Relaxed structures from a DFT study of the aqueous cleavage of the Si-O bond of Si(OH)F2-OSiH3 (a cluster model of SiO2) by HF2⁻ with NH4⁺; 3 further explicit waters, its parts already together

They can include metastable forms and fragments. Learned potentials proposed many of the starting structures.

The reactants' complex (4 F, 15 H, 1 N, 5 O and 2 Si atoms, singlet), relaxed in B3LYP-D4 in a continuum of water:
27
pbc="F F F"
O -1.04 1.368 0.265
Si -2.22 0.302 0.104
F -1.974 -0.641 -1.171
F -3.606 1.026 -0.242
O -2.436 -0.582 1.405
Si -2.07 -1.477 2.747
F 2.22 1.271 -2.026
F 3.308 1.455 0.011
N 0.935 -1.129 -2.009
O 0.631 -1.793 0.684
O 0.02 2.661 -1.68
O 1.288 0.65 1.709
H -0.658 1.889 -0.528
H -1.888 -2.89 2.354
H -3.22 -1.355 3.671
H -0.849 -0.943 3.386
H 2.833 1.377 -0.92
H 1.449 -1.831 -2.551
H 1.166 -2.513 1.049
H -0.003 -1.02 -2.408
H 1.442 -0.212 -2.05
H 0.85 -1.441 -1.009
H 0.946 -0.971 1.139
H 0.857 2.167 -1.884
H -0.506 2.632 -2.494
H 2.034 0.968 1.16
H 0.49 1.031 1.289

The products' complex (4 F, 15 H, 1 N, 5 O and 2 Si atoms, singlet), relaxed in B3LYP-D4 in a continuum of water:
27
pbc="F F F"
O 1.384 -0.974 0.151
Si 0.642 -2.248 -0.6
F 0.016 -2.861 0.866
F -0.897 -2.069 -1.147
O 1.586 1.315 -1.18
Si 1.179 1.379 -2.786
F 1.226 -1.712 -2.088
F 1.383 -3.686 -0.84
N -2.187 0.365 0.131
O -1.723 -1.292 2.377
O 0.598 0.206 2.512
O -0.113 2.201 0.766
H 1.582 0.425 -0.725
H 1.17 2.82 -3.132
H -0.17 0.811 -3.031
H 2.172 0.68 -3.636
H -1.502 1.138 0.281
H -2.156 -0.266 0.969
H -1.926 -0.178 -0.7
H -0.955 -0.737 2.64
H -3.129 0.749 0.006
H 1.153 -0.749 1.083
H -1.292 -2.025 1.896
H 1.206 0.447 3.227
H 0.393 1.042 2.028
H -0.183 3.158 0.897
H 0.539 2.063 0.036

An intermediate (4 F, 15 H, 1 N, 5 O and 2 Si atoms, singlet), relaxed in B3LYP-D4 in a continuum of water:
27
pbc="F F F"
O -1.59 -1.252 1.217
Si -1.925 -0.805 -0.359
F -2.635 -2.326 -0.682
F -1.274 0.731 -0.012
O -0.806 -1.015 -1.578
Si -0.599 -2.226 -2.697
F 2.466 -0.869 1.044
F -3.347 -0.086 -0.738
N 1.567 0.577 -1.142
O 0.584 2.19 2.865
O 0.65 -0.468 2.505
O 0.35 2.867 0.2
H -1.842 -2.16 1.442
H -1.792 -2.357 -3.565
H 0.565 -1.815 -3.517
H -0.301 -3.52 -2.042
H 2.19 0.633 -1.953
H 2.024 0.042 -0.373
H 1.635 -0.694 1.715
H -0.194 -0.726 2.05
H 0.687 0.088 -1.398
H 0.564 2.554 1.948
H 1.411 2.514 3.253
H 0.604 0.517 2.663
H 1.335 1.527 -0.802
H 0.123 3.758 -0.109
H -0.451 2.323 0.066

An intermediate (4 F, 15 H, 1 N, 5 O and 2 Si atoms, singlet), relaxed in B3LYP-D4 in a continuum of water:
27
pbc="F F F"
O 0.452 1.804 0.474
Si -0.178 1.586 -1.329
F -0.772 1.437 -2.893
F -1.132 2.943 -0.997
O 0.851 0.192 -1.422
Si 2.416 0.053 -1.896
F -1.43 0.586 -0.715
F 1.09 2.597 -1.829
N -0.403 -2.154 -0.662
O 1.23 -0.267 1.835
O -1.096 -1.655 2.051
O -2.756 0.444 1.629
H -0.128 2.336 1.041
H 2.622 0.485 -3.302
H 2.76 -1.389 -1.796
H 3.342 0.815 -1.02
H -0.7 -2.072 0.334
H -1.223 -2.334 -1.249
H 1.592 -0.007 2.696
H 0.054 -1.257 -0.964
H 0.255 -2.934 -0.762
H 0.74 0.985 1.002
H 0.433 -0.819 2.036
H -1.366 -2.284 2.737
H -1.78 -0.936 2.032
H -2.569 1.212 2.19
H -2.304 0.634 0.777

An intermediate (4 F, 15 H, 1 N, 5 O and 2 Si atoms, singlet), relaxed in B3LYP-D4 in a continuum of water:
27
pbc="F F F"
O -2.064 -1.038 -0.026
Si -1.418 0.267 -1.009
F -0.097 -0.719 -1.533
F -2.669 1.341 -0.544
O -0.457 0.812 0.406
Si -1.016 1.767 1.634
F -0.727 1.547 -1.962
F -2.325 -0.235 -2.359
N -0.277 -2.168 1.635
O 2.023 0.678 0.208
O 1.931 -1.89 -0.264
O 1.944 1.814 -2.094
H -2.581 -1.667 -0.547
H 0.092 1.84 2.623
H -1.326 3.149 1.194
H -2.201 1.182 2.305
H 0.621 -2.215 1.123
H -1.019 -1.744 0.99
H -0.554 -3.112 1.926
H 2.217 -0.299 0.062
H -0.161 -1.586 2.471
H 0.968 0.717 0.335
H 2.182 2.754 -2.115
H 2.578 -2.453 -0.716
H 1.231 -1.675 -0.92
H 0.958 1.787 -2.131
H 2.151 1.146 -0.693

An intermediate (4 F, 15 H, 1 N, 5 O and 2 Si atoms, singlet), relaxed in B3LYP-D4 in a continuum of water:
27
pbc="F F F"
O 1.181 -2.191 0.63
Si 1.354 -0.535 1.098
F 2.986 -0.656 1.475
F 1.651 -0.14 -0.525
O -0.53 -0.238 0.744
Si -1.743 -0.266 1.914
F 1.385 1.144 1.481
F 0.854 -0.86 2.688
N -0.104 2.931 -0.006
O 0.131 -2.835 -1.755
O -1.339 -0.57 -1.626
O 0.433 1.44 -2.352
H 0.911 -2.766 1.358
H -1.865 -1.604 2.529
H -1.471 0.772 2.927
H -2.986 0.056 1.177
H 1.072 0.894 -1.847
H -1.098 2.931 0.244
H 0.252 3.892 0.029
H -0.873 -1.426 -1.821
H 0.429 2.328 0.654
H 0.525 -2.659 -0.855
H -0.363 -3.663 -1.662
H -0.85 0.115 -2.131
H 0.02 2.539 -0.966
H 0.89 1.722 -3.158
H -0.85 -0.355 -0.244
